Relaxed surfaces of B4N2O3 (Cmcm)

Miller indices refer to the conventional cell with roughly a = 12.5 Å, b = 4.3 Å, c = 6.6 Å. A slab's termination, or an adsorbate's site, needn't be the most stable one. Unless it was free, the lattice is the bulk crystal's, which may come from another functional.

A (001) slab (16 B, 8 N and 12 O atoms), relaxed in r2SCAN:
36
Lattice="4.3232 0 0 -2.1616 6.2385 0 0 0 22.9771" pbc="T T F"
O 0.879 0 6.553
B 1.449 1.239 6.591
O 2.814 1.354 6.623
B -0.792 2.514 6.597
N 0.659 2.458 6.583
B 1.369 3.724 6.597
N 2.82 3.78 6.583
O 0.652 4.884 6.623
B -0.713 4.999 6.591
O 1.563 1.354 9.85
O -0.599 4.885 9.85
O 3.5 0 9.852
B 2.929 1.237 9.851
N -0.606 2.458 9.851
B 0.845 2.514 9.851
B 3.007 3.724 9.851
N 1.556 3.78 9.851
B 0.768 5.001 9.851
O 0.823 0 13.125
B 1.394 1.237 13.126
O 2.76 1.354 13.127
B -0.845 2.514 13.126
N 0.606 2.458 13.126
B 1.317 3.724 13.126
N 2.768 3.78 13.126
O 0.599 4.885 13.127
B -0.768 5.001 13.126
O 3.444 0 16.424
B 2.874 1.239 16.386
O 1.51 1.354 16.354
N -0.659 2.458 16.394
B 0.792 2.514 16.381
B 2.954 3.724 16.381
N 1.503 3.78 16.394
O -0.652 4.884 16.354
B 0.713 4.999 16.386
